Relaxed structures: F-43m GaP(110) on P63/mmc LaSeF(10-10)

5 cells of GaP(110) on 3 of LaSeF(10-10), with [1-11] along [1-21-3]; the film is strained by +1.9% and −2.9% in the plane and −0.1% along its normal. The learned potential PET-MAD placed the film on the substrate, for up to three pairs of terminations. DFT then relaxed up to 6 Å on each side of the interface, with the rest of the substrate held and the rest of the film rigid, and the same atoms of each slab alone.

The interface (30 F, 50 Ga, 30 La, 50 P and 30 Se atoms), relaxed in r2SCAN+rVV10:
190
Lattice="4.2054 8.193 0 -8.4107 8.193 0 0 0 51.84" pbc="T T F"
F 0 2.047 6.767
F -4.205 10.24 6.767
F 0 10.24 6.767
La -2.103 2.048 7.978
La -6.308 10.241 7.978
La -2.103 10.241 7.978
Se -4.205 4.127 9.134
Se 0.001 4.127 9.134
Se -4.205 8.161 9.135
Se 0 8.161 9.135
Se -4.205 12.32 9.134
Se -4.205 16.354 9.135
F -2.101 2.046 10.337
La -2.103 6.142 10.329
La 2.102 6.142 10.329
F -6.307 10.239 10.337
F -2.101 10.239 10.337
La -2.103 14.335 10.329
La 0.001 2.049 11.546
La -4.204 10.242 11.546
La 0.002 10.242 11.546
F -4.204 6.142 11.57
F 0.001 6.142 11.57
F -4.204 14.335 11.57
Se -2.106 4.101 12.769
Se 2.099 4.101 12.769
Se -6.312 8.185 12.768
Se -2.106 8.185 12.768
Se 2.099 8.185 12.768
Se -2.106 12.294 12.769
F 0 2.048 13.983
La -4.205 6.145 13.983
La 0 6.145 13.983
F -4.205 10.241 13.983
F 0 10.241 13.983
La -4.205 14.338 13.983
La -2.103 2.048 15.197
F -6.308 6.145 15.197
F -2.103 6.145 15.197
F 2.103 6.145 15.197
La -6.308 10.241 15.197
La -2.103 10.241 15.197
Se 0 0 16.411
Se -4.205 4.096 16.411
Se 0 4.096 16.411
Se -4.205 8.193 16.411
Se 0 8.193 16.411
Se -4.205 12.289 16.411
F -2.103 2.048 17.625
La -6.308 6.145 17.625
La -2.103 6.145 17.625
La 2.103 6.145 17.625
F -6.308 10.241 17.625
F -2.103 10.241 17.625
La 0 2.048 18.839
F -4.205 6.145 18.839
F 0 6.145 18.839
La -4.205 10.241 18.839
La 0 10.241 18.839
F -4.205 14.338 18.839
Se -2.12 4.08 20.049
Se -6.302 12.276 20.049
Se -6.295 8.209 20.054
Se -2.101 8.214 20.072
Se 2.082 8.21 20.055
Se -2.098 12.273 20.069
F -0.001 2.067 21.24
La -0.002 6.135 21.246
La -4.201 6.149 21.283
F -4.199 10.251 21.305
F -0.016 10.278 21.339
La -4.222 14.336 21.264
F -6.304 6.148 22.436
F -2.092 6.097 22.437
La -2.105 2.054 22.488
F 2.07 6.126 22.471
La -6.309 10.238 22.486
La -2.117 10.264 22.529
Se -0.004 4.029 23.642
Se 4.139 8.237 23.57
Se -4.125 8.173 23.723
Se -0.023 8.154 23.731
Se -4.227 12.325 23.738
Se -4.19 4.127 23.934
La -1.997 6.078 24.802
La 2.003 6.071 24.838
La -6.462 6.361 24.797
F -4.567 14.852 26.182
F 0.002 5.601 26.288
F -6.128 8.16 26.276
P -0.58 2.204 27.342
P 0.314 8.684 27.432
P -5.682 12.026 27.387
P -3.15 7.099 27.498
P -2.193 13.524 27.632
Ga 0.477 4.208 27.829
Ga -5.436 7.437 27.9
Ga -4.456 13.908 27.938
Ga -1.884 8.949 28.022
Ga 1.456 10.579 28.017
Ga -0.026 1.132 29.406
Ga -5.096 10.94 29.411
Ga -2.517 5.985 29.505
P 3.167 7.219 29.539
Ga 0.855 7.628 29.5
P -3.545 3.894 29.582
P -0.222 5.569 29.579
P -6.133 8.864 29.569
P -2.769 10.442 29.552
Ga -1.633 12.465 29.591
P -0.609 2.256 31.436
P -3.172 7.171 31.449
P -5.665 12.099 31.426
Ga 0.434 4.339 31.478
Ga -5.479 7.631 31.472
P 0.21 8.821 31.452
Ga -2.108 9.239 31.487
Ga 1.301 10.88 31.506
P -2.314 13.734 31.463
Ga -4.626 14.189 31.465
Ga -0.001 1.072 33.383
P -3.582 3.914 33.383
P -0.217 5.553 33.383
Ga -2.524 5.988 33.383
P 3.147 7.191 33.383
Ga 0.84 7.626 33.383
P -6.105 8.83 33.383
P -2.74 10.469 33.383
Ga -5.047 10.904 33.383
Ga -1.683 12.542 33.383
P -0.638 2.276 35.303
Ga 0.42 4.349 35.303
P -3.161 7.191 35.303
Ga -5.468 7.627 35.303
P 0.203 8.83 35.303
Ga -2.104 9.265 35.303
Ga 1.261 10.904 35.303
P -5.684 12.107 35.303
P -2.32 13.746 35.303
Ga -4.627 14.181 35.303
Ga -0.001 1.072 37.223
P -3.582 3.914 37.223
P -0.217 5.553 37.223
Ga -2.524 5.988 37.223
P 3.147 7.191 37.223
Ga 0.84 7.626 37.223
P -6.105 8.83 37.223
P -2.74 10.469 37.223
Ga -5.047 10.904 37.223
Ga -1.683 12.542 37.223
P -0.638 2.276 39.143
Ga 0.42 4.349 39.143
P -3.161 7.191 39.143
Ga -5.468 7.627 39.143
P 0.203 8.83 39.143
Ga -2.104 9.265 39.143
Ga 1.261 10.904 39.143
P -5.684 12.107 39.143
P -2.32 13.746 39.143
Ga -4.627 14.181 39.143
Ga 0.007 1.061 41.038
Ga -2.516 5.976 41.038
Ga 0.848 7.615 41.038
Ga -5.04 10.892 41.038
Ga -1.675 12.531 41.038
P -3.571 3.895 41.076
P -0.207 5.534 41.076
P 3.158 7.173 41.076
P -6.094 8.811 41.076
P -2.73 10.45 41.076
P -0.641 2.281 42.962
P -3.164 7.197 42.962
P 0.2 8.835 42.962
P -5.688 12.112 42.962
P -2.323 13.751 42.962
Ga 0.416 4.352 43.053
Ga -5.471 7.629 43.053
Ga -2.107 9.268 43.053
Ga 1.257 10.906 43.053
Ga -4.63 14.184 43.053
Ga 0.173 0.733 44.481
Ga -2.351 5.649 44.481
Ga 1.014 7.288 44.481
Ga -4.874 10.565 44.481
Ga -1.51 12.203 44.481
P -3.518 3.782 45.096
P -0.153 5.421 45.096
P 3.211 7.059 45.096
P -6.041 8.698 45.096
P -2.676 10.336 45.096

The strained slab of F-43m GaP(110) alone (50 Ga and 50 P atoms), relaxed in r2SCAN+rVV10:
100
Lattice="4.2054 8.193 0 -8.4107 8.193 0 0 0 30.72" pbc="T T F"
P -0.59 2.153 6.528
P -3.115 7.067 6.529
P 0.249 8.707 6.527
P -5.635 11.982 6.527
P -2.275 13.623 6.529
Ga 0.578 4.019 7.145
Ga -5.311 7.297 7.144
Ga -1.948 8.934 7.143
Ga 1.418 10.573 7.143
Ga -4.472 13.851 7.143
Ga -0.02 1.083 8.572
Ga -2.543 5.998 8.572
Ga 0.821 7.638 8.571
Ga -5.066 10.914 8.571
Ga -1.702 12.553 8.572
P -3.6 3.927 8.662
P -0.236 5.566 8.663
P 3.129 7.204 8.664
P -6.124 8.843 8.664
P -2.759 10.482 8.662
P -0.643 2.266 10.549
P -3.166 7.182 10.549
P 0.197 8.82 10.549
P -5.688 12.096 10.547
P -2.325 13.736 10.548
Ga 0.412 4.346 10.586
Ga -5.475 7.622 10.586
Ga -2.111 9.261 10.586
Ga 1.252 10.899 10.585
Ga -4.634 14.176 10.586
Ga -0.017 1.08 12.481
P -3.598 3.923 12.48
P -0.234 5.561 12.48
Ga -2.541 5.996 12.481
P 3.131 7.2 12.48
Ga 0.824 7.635 12.481
P -6.121 8.838 12.48
P -2.757 10.477 12.48
Ga -5.064 10.912 12.481
Ga -1.7 12.551 12.481
P -0.654 2.284 14.4
Ga 0.403 4.357 14.401
P -3.177 7.2 14.4
Ga -5.484 7.635 14.401
P 0.187 8.838 14.4
Ga -2.12 9.273 14.401
Ga 1.244 10.912 14.401
P -5.701 12.116 14.4
P -2.336 13.754 14.4
Ga -4.643 14.189 14.401
Ga -0.017 1.08 16.321
P -3.598 3.923 16.32
P -0.234 5.561 16.32
Ga -2.541 5.996 16.321
P 3.131 7.2 16.32
Ga 0.824 7.635 16.321
P -6.121 8.838 16.32
P -2.757 10.477 16.32
Ga -5.064 10.912 16.321
Ga -1.7 12.551 16.321
P -0.654 2.284 18.24
Ga 0.403 4.357 18.241
P -3.177 7.2 18.24
Ga -5.484 7.635 18.241
P 0.187 8.838 18.24
Ga -2.12 9.273 18.241
Ga 1.244 10.912 18.241
P -5.701 12.116 18.24
P -2.336 13.754 18.24
Ga -4.643 14.189 18.241
Ga -0.009 1.069 20.136
Ga -2.533 5.985 20.136
Ga 0.832 7.623 20.136
Ga -5.056 10.9 20.136
Ga -1.692 12.539 20.136
P -3.587 3.904 20.173
P -0.223 5.542 20.173
P 3.141 7.181 20.173
P -6.111 8.819 20.173
P -2.746 10.458 20.173
P -0.658 2.289 22.059
P -3.181 7.205 22.059
P 0.184 8.843 22.059
P -5.704 12.121 22.059
P -2.34 13.759 22.059
Ga 0.4 4.36 22.15
Ga -5.488 7.638 22.15
Ga -2.124 9.276 22.15
Ga 1.241 10.915 22.15
Ga -4.647 14.192 22.15
Ga 0.156 0.741 23.578
Ga -2.367 5.657 23.578
Ga 0.997 7.296 23.578
Ga -4.89 10.573 23.578
Ga -1.526 12.212 23.578
P -3.534 3.79 24.193
P -0.17 5.429 24.193
P 3.195 7.067 24.193
P -6.057 8.706 24.193
P -2.693 10.345 24.193
